Relaxed crystal structures

Li2FeV(P2O7)2 (P1), relaxed in r2SCAN+U:
{"group": "P1", "cell": {"a": 4.828, "b": 6.983, "c": 8.13, "alpha": 89.52, "beta": 89.77, "gamma": 70.91}, "sites": [["Li", "1a", 0, 0, 0], ["Li", "1a", 0.3507, 0.6635, 0.5004], ["Fe", "1a", 0.393, 0.5973, 0.1401], ["V", "1a", 0.9605, 0.0592, 0.6395], ["P", "1a", 0.3883, 0.2464, 0.4242], ["P", "1a", 0.5779, 0.8071, 0.8206], ["P", "1a", 0.7734, 0.8545, 0.3186], ["P", "1a", 0.9686, 0.4141, 0.9256], ["O", "1a", 0.0419, 0.2127, 0.8391], ["O", "1a", 0.1229, 0.1854, 0.4637], ["O", "1a", 0.2369, 0.4716, 0.964], ["O", "1a", 0.3091, 0.4508, 0.3372], ["O", "1a", 0.3632, 0.8501, 0.6776], ["O", "1a", 0.4231, 0.8214, 0.9855], ["O", "1a", 0.5671, 0.7307, 0.3199], ["O", "1a", 0.5735, 0.2451, 0.5757], ["O", "1a", 0.5802, 0.0884, 0.2914], ["O", "1a", 0.7827, 0.4191, 0.0781], ["O", "1a", 0.7754, 0.5764, 0.7932], ["O", "1a", 0.7812, 0.9339, 0.8181], ["O", "1a", 0.9298, 0.8398, 0.4825], ["O", "1a", 0.9841, 0.8115, 0.1739]]}

LiFeP2O7 (P21), relaxed in r2SCAN+U:
{"group": "P2_1", "cell": {"a": 4.837, "b": 8.104, "c": 6.977, "beta": 109.29}, "sites": [["Li", "2a", 0.3229, 0, 0.3327], ["Fe", "2a", 0.7185, 0.1385, 0.7341], ["P", "2a", 0.7072, 0.4231, 0.0824], ["P", "2a", 0.098, 0.319, 0.4766], ["O", "2a", 0.5624, 0.9623, 0.863], ["O", "2a", 0.634, 0.3352, 0.8791], ["O", "2a", 0.7456, 0.9839, 0.5113], ["O", "2a", 0.896, 0.3199, 0.6028], ["O", "2a", 0.1081, 0.0756, 0.9145], ["O", "2a", 0.3097, 0.1745, 0.5194], ["O", "2a", 0.8996, 0.2911, 0.2438]]}

Li3FeO4 (Pmn21), relaxed in r2SCAN+U:
{"group": "Pmn2_1", "cell": {"a": 6.618, "b": 5.231, "c": 4.75}, "sites": [["Li", "4b", 0.2459, 0.3246, 0.987], ["Li", "2a", 0.5, 0.8325, 0.9816], ["Fe", "2a", 0, 0.818, -0.0037], ["O", "4b", 0.2324, 0.6906, 0.9021], ["O", "2a", 0, 0.1308, 0.8994], ["O", "2a", 0.5, 0.1894, 0.8535]]}

Fe2(O2)(P2O7) (C2/c), relaxed in r2SCAN+U:
{"group": "C2/c", "cell": {"a": 9.246, "b": 5.118, "c": 17.998, "beta": 111.35}, "sites": [["Fe", "8f", 0.0136, 0.0734, 0.1008], ["P", "8f", 0.885, 0.5711, 0.1656], ["O", "8f", 0.0384, 0.1272, -0.0036], ["O", "8f", 0.2236, 0.0336, 0.1676], ["O", "8f", 0.917, 0.3977, 0.1048], ["O", "8f", -0.0821, 0.8559, 0.1561], ["O", "4e", 0, 0.4681, 0.25]]}

Li2Fe(O2)(PO4) (P21/m), relaxed in r2SCAN+U:
{"group": "P2_1/m", "cell": {"a": 4.722, "b": 6.462, "c": 6.507, "beta": 95.45}, "sites": [["Li", "2a", 0, 0, 0], ["Li", "2c", 0, 0, 0.5], ["Fe", "2e", 0.3743, 0.25, 0.2501], ["P", "2e", 0.5063, 0.25, 0.7499], ["O", "2e", 0.291, 0.25, 0.5552], ["O", "2e", 0.3309, 0.25, 0.9374], ["O", "2e", 0.7749, 0.25, 0.3422], ["O", "2e", 0.9398, 0.25, 0.1659], ["O", "4f", 0.2991, 0.5589, 0.2484]]}

Li3Fe(O2)3 (P6322), relaxed in r2SCAN+U:
{"group": "P6_322", "cell": {"a": 5.47, "c": 7.481}, "sites": [["Li", "6g", 0.7032, 0, 0], ["Fe", "2c", "1/3", "2/3", 0.25], ["O", "12i", 0.3608, 0.9942, 0.0998]]}

Li3Fe(O2)3 (P6322), relaxed in HSE06:
{"group": "P6_322", "cell": {"a": 5.492, "c": 7.438}, "sites": [["Li", "6g", 0.7032, 0, 0], ["Fe", "2c", "1/3", "2/3", 0.25], ["O", "12i", 0.3599, 0.9907, 0.0983]]}

Li3Fe2(PO4)3 (R-3), relaxed in r2SCAN+U:
{"group": "R-3", "cell": {"a": 8.336, "c": 22.519}, "sites": [["Li", "18f", 0.354, 0.0492, 0.3813], ["Fe", "6c", 0, 0, 0.1463], ["Fe", "6c", 0, 0, 0.651], ["P", "18f", 0.291, -0.0004, 0.25], ["O", "18f", 0.195, 0.997, 0.1931], ["O", "18f", 0.7619, 0.9073, 0.6986], ["O", "18f", 0.2359, 0.8011, 0.2693], ["O", "18f", 0.4972, 0.8812, 0.7548]]}

LiFe(O2)2 (P42/n), relaxed in r2SCAN+U:
{"group": "P4_2/n", "origin": 1, "cell": {"a": 5.366, "c": 5.626}, "sites": [["Fe", "2a", 0, 0, 0], ["Li", "2b", 0, 0, 0.5], ["O", "8g", 0.2019, 0.1265, 0.2487]]}

LiFe(O2)2 (P42/n), relaxed in HSE06:
{"group": "P4_2/n", "origin": 1, "cell": {"a": 5.386, "c": 5.604}, "sites": [["Fe", "2a", 0, 0, 0], ["Li", "2b", 0, 0, 0.5], ["O", "8g", 0.1985, 0.1307, 0.2471]]}

Li3Fe2(PO4)3 (P21/c), relaxed in r2SCAN+U:
{"group": "P2_1/c", "cell": {"a": 8.577, "b": 8.625, "c": 14.688, "beta": 125.11}, "sites": [["Li", "4e", 0.0263, 0.2235, 0.3207], ["Li", "4e", 0.3176, 0.1952, 0.2378], ["Li", "4e", 0.3772, 0.5767, 0.3015], ["Fe", "4e", 0.1384, 0.5398, 0.3931], ["Fe", "4e", 0.3614, 0.5305, 0.1062], ["P", "4e", 0.0471, 0.104, 0.6491], ["P", "4e", 0.2517, 0.6182, 0.6496], ["P", "4e", 0.4571, 0.2479, 0.9925], ["O", "4e", 0.0303, 0.2347, 0.1886], ["O", "4e", 0.0933, 0.5204, 0.237], ["O", "4e", 0.0983, 0.5905, 0.6712], ["O", "4e", 0.1315, 0.5577, 0.9612], ["O", "4e", 0.1686, 0.5963, 0.5267], ["O", "4e", 0.2258, 0.1155, 0.6477], ["O", "4e", 0.2601, 0.1709, 0.9354], ["O", "4e", 0.3236, 0.7143, 0.1851], ["O", "4e", 0.3842, 0.6307, 0.4318], ["O", "4e", 0.4135, 0.0022, 0.218], ["O", "4e", 0.4738, 0.1926, 0.3996], ["O", "4e", 0.475, 0.1231, 0.5688]]}
